Relaxed structures from a DFT study of Si on Ge's site next to Sn on Ge's site in Ge (Fd-3m); at the measured lattice

They can include metastable forms, forms that only their symmetry keeps from distorting, and reference structures, such as a clean host or a free molecule. Many lattices were held, and may come from another functional. Learned potentials proposed many of the starting structures, and made any amorphous part.

A supercell with the defect (214 Ge, 1 Si and 1 Sn atoms), relaxed in r2SCAN:
216
Lattice="-16.9712 0.0001 0 -0.0001 16.9732 0 0 0 -16.9735" pbc="T T T"
Ge -16.266 0.7 -16.272
Ge -10.609 0.707 -16.265
Ge -4.953 0.711 -16.264
Ge -13.436 3.534 -16.265
Ge -7.78 3.536 -16.264
Ge -2.122 3.535 -16.265
Ge -16.263 6.362 -16.264
Ge -10.607 6.363 -16.264
Ge -4.95 6.364 -16.266
Ge -13.432 9.191 -16.264
Ge -7.78 9.193 -16.266
Ge -10.608 12.022 -16.265
Ge -13.443 14.85 -16.272
Ge -7.782 14.853 -16.264
Ge -2.12 9.173 -16.245
Ge -16.239 12.018 -16.241
Ge -4.971 12.024 -16.245
Ge -2.126 14.877 -16.241
Ge -12.021 2.123 -14.852
Ge -6.365 2.125 -14.851
Ge -0.705 2.12 -14.855
Ge -14.847 4.95 -14.851
Ge -9.192 4.952 -14.852
Ge -3.535 4.95 -14.851
Ge -12.018 7.779 -14.851
Ge -6.363 7.78 -14.853
Ge -9.193 10.609 -14.851
Ge -3.533 10.611 -14.851
Ge -12.023 13.439 -14.855
Ge -0.708 13.436 -14.852
Ge -14.85 16.266 -14.854
Ge -9.194 16.268 -14.851
Ge -0.706 7.765 -14.837
Ge -14.83 10.609 -14.834
Ge -6.379 13.438 -14.837
Ge -3.535 16.286 -14.834
Ge -13.437 0.706 -13.438
Ge -7.78 0.707 -13.436
Ge -2.121 0.718 -13.425
Ge -16.263 3.534 -13.438
Ge -10.608 3.536 -13.437
Ge -4.952 3.536 -13.436
Ge -13.436 6.364 -13.436
Ge -7.779 6.364 -13.437
Ge -2.122 6.354 -13.426
Ge -16.263 9.192 -13.434
Ge -10.607 9.192 -13.436
Ge -4.95 9.194 -13.437
Ge -13.424 12.023 -13.425
Ge -7.79 12.022 -13.426
Ge -2.122 12.022 -13.433
Ge -16.265 14.851 -13.437
Ge -10.61 14.852 -13.438
Ge -4.952 14.853 -13.434
Ge -14.848 2.123 -12.025
Ge -9.192 2.123 -12.024
Ge -3.536 2.128 -12.018
Ge -0.704 4.946 -12.018
Ge -12.02 4.951 -12.024
Ge -6.364 4.952 -12.024
Ge -14.847 7.779 -12.022
Ge -9.192 7.78 -12.024
Ge -3.535 7.779 -12.023
Ge -12.015 10.608 -12.018
Ge -6.365 10.609 -12.023
Ge -0.705 10.608 -12.022
Ge -14.848 13.439 -12.023
Ge -9.198 13.44 -12.018
Ge -3.536 13.439 -12.022
Ge -12.021 16.268 -12.024
Ge -6.365 16.268 -12.022
Ge -0.705 16.268 -12.023
Ge -16.263 0.708 -10.609
Ge -10.607 0.707 -10.608
Ge -4.951 0.707 -10.607
Ge -13.436 3.536 -10.608
Ge -7.779 3.536 -10.608
Ge -2.121 3.534 -10.606
Ge -16.263 6.366 -10.606
Ge -10.608 6.364 -10.608
Ge -4.952 6.363 -10.609
Ge -13.436 9.193 -10.607
Ge -7.78 9.192 -10.609
Ge -2.122 9.193 -10.608
Ge -16.264 12.023 -10.607
Ge -10.609 12.023 -10.606
Ge -4.951 12.022 -10.608
Ge -13.435 14.853 -10.608
Ge -7.778 14.852 -10.606
Ge -2.121 14.852 -10.608
Ge -12.02 2.123 -9.195
Ge -6.364 2.122 -9.195
Ge -0.704 2.125 -9.197
Ge -3.536 4.946 -9.2
Ge -14.848 4.952 -9.195
Ge -9.192 4.951 -9.195
Ge -12.021 7.78 -9.195
Ge -6.365 7.779 -9.197
Ge -0.705 7.783 -9.192
Ge -14.848 10.61 -9.195
Ge -9.198 10.608 -9.2
Ge -3.536 10.608 -9.196
Ge -12.018 13.44 -9.197
Ge -6.361 13.439 -9.192
Ge -0.705 13.44 -9.195
Ge -14.847 16.269 -9.197
Ge -9.191 16.268 -9.195
Ge -3.535 16.268 -9.195
Ge -13.435 0.708 -7.78
Ge -7.778 0.706 -7.779
Ge -2.122 0.714 -7.786
Ge -16.263 3.536 -7.78
Ge -10.607 3.536 -7.779
Ge -4.951 3.534 -7.779
Ge -13.437 6.366 -7.779
Ge -7.78 6.364 -7.78
Ge -2.121 6.353 -7.791
Ge -16.265 9.2 -7.773
Ge -10.609 9.193 -7.779
Ge -4.953 9.191 -7.783
Ge -13.429 12.022 -7.786
Ge -7.791 12.023 -7.791
Ge -2.122 12.022 -7.782
Ge -16.261 14.854 -7.782
Ge -10.607 14.853 -7.78
Ge -4.944 14.85 -7.773
Ge -14.847 2.125 -6.368
Ge -9.191 2.122 -6.367
Ge -3.534 2.122 -6.367
Ge -6.365 4.95 -6.367
Ge -12.021 4.952 -6.367
Ge -0.705 4.95 -6.367
Ge -14.85 7.782 -6.365
Ge -9.194 7.779 -6.367
Ge -3.535 7.762 -6.385
Ge -12.02 10.609 -6.367
Ge -6.382 10.609 -6.385
Ge -0.708 10.62 -6.359
Ge -14.837 13.44 -6.378
Ge -9.193 13.439 -6.367
Ge -3.524 13.436 -6.359
Ge -12.018 16.269 -6.368
Ge -6.362 16.266 -6.365
Ge -0.705 16.279 -6.378
Ge -16.262 0.71 -4.953
Ge -10.607 0.708 -4.952
Ge -13.435 3.536 -4.952
Ge -7.778 3.533 -4.951
Ge -2.121 3.535 -4.951
Ge -10.61 6.366 -4.951
Ge -4.952 6.362 -4.952
Ge -7.782 9.192 -4.952
Ge -2.126 9.168 -4.976
Ge -16.261 12.05 -4.954
Ge -10.608 12.023 -4.951
Ge -4.976 12.018 -4.976
Ge -13.433 14.854 -4.953
Ge -2.094 14.855 -4.954
Ge -4.944 0.7 -4.949
Ge -16.265 6.365 -4.95
Ge -13.443 9.2 -4.949
Ge -7.779 14.851 -4.95
Ge -3.604 10.54 -3.611
Si -0.627 13.518 -3.616
Ge -12.018 2.125 -3.539
Ge -6.361 2.12 -3.538
Ge -0.705 2.123 -3.539
Ge -9.198 4.946 -3.539
Ge -3.535 4.95 -3.539
Ge -14.848 4.95 -3.538
Ge -12.023 7.783 -3.538
Ge -6.379 7.765 -3.537
Ge -0.708 7.78 -3.535
Ge -14.856 10.62 -3.535
Ge -9.193 10.609 -3.538
Ge -12.02 13.44 -3.539
Ge -6.364 13.436 -3.535
Ge -14.837 16.279 -3.539
Ge -9.193 16.268 -3.538
Ge -3.524 16.26 -3.535
Ge -13.429 0.714 -2.121
Ge -7.791 0.719 -2.122
Ge -2.122 0.71 -2.121
Ge -16.263 3.535 -2.122
Ge -10.609 3.534 -2.122
Ge -4.951 3.535 -2.121
Ge -13.424 6.353 -2.122
Ge -7.79 6.354 -2.121
Ge -2.122 6.361 -2.121
Ge -16.239 9.169 -2.117
Ge -10.608 9.193 -2.121
Ge -4.971 9.173 -2.123
Ge -13.433 12.022 -2.121
Ge -7.783 12.023 -2.121
Sn -2.099 12.046 -2.144
Ge -16.26 14.855 -2.149
Ge -10.608 14.852 -2.122
Ge -4.976 14.877 -2.117
Ge -14.848 2.123 -0.708
Ge -9.198 2.128 -0.707
Ge -3.536 2.124 -0.707
Ge -12.015 4.946 -0.707
Ge -0.705 4.95 -0.707
Ge -6.365 4.95 -0.708
Ge -14.83 7.762 -0.708
Ge -9.193 7.779 -0.708
Ge -3.533 7.779 -0.71
Ge -12.019 10.608 -0.707
Ge -6.365 10.611 -0.71
Ge -14.856 13.436 -0.719
Ge -9.193 13.44 -0.707
Ge -12.021 16.268 -0.708
Ge -6.382 16.286 -0.708
Ge -0.708 16.26 -0.719
Ge -0.633 10.541 -0.639
Ge -3.604 13.512 -0.639
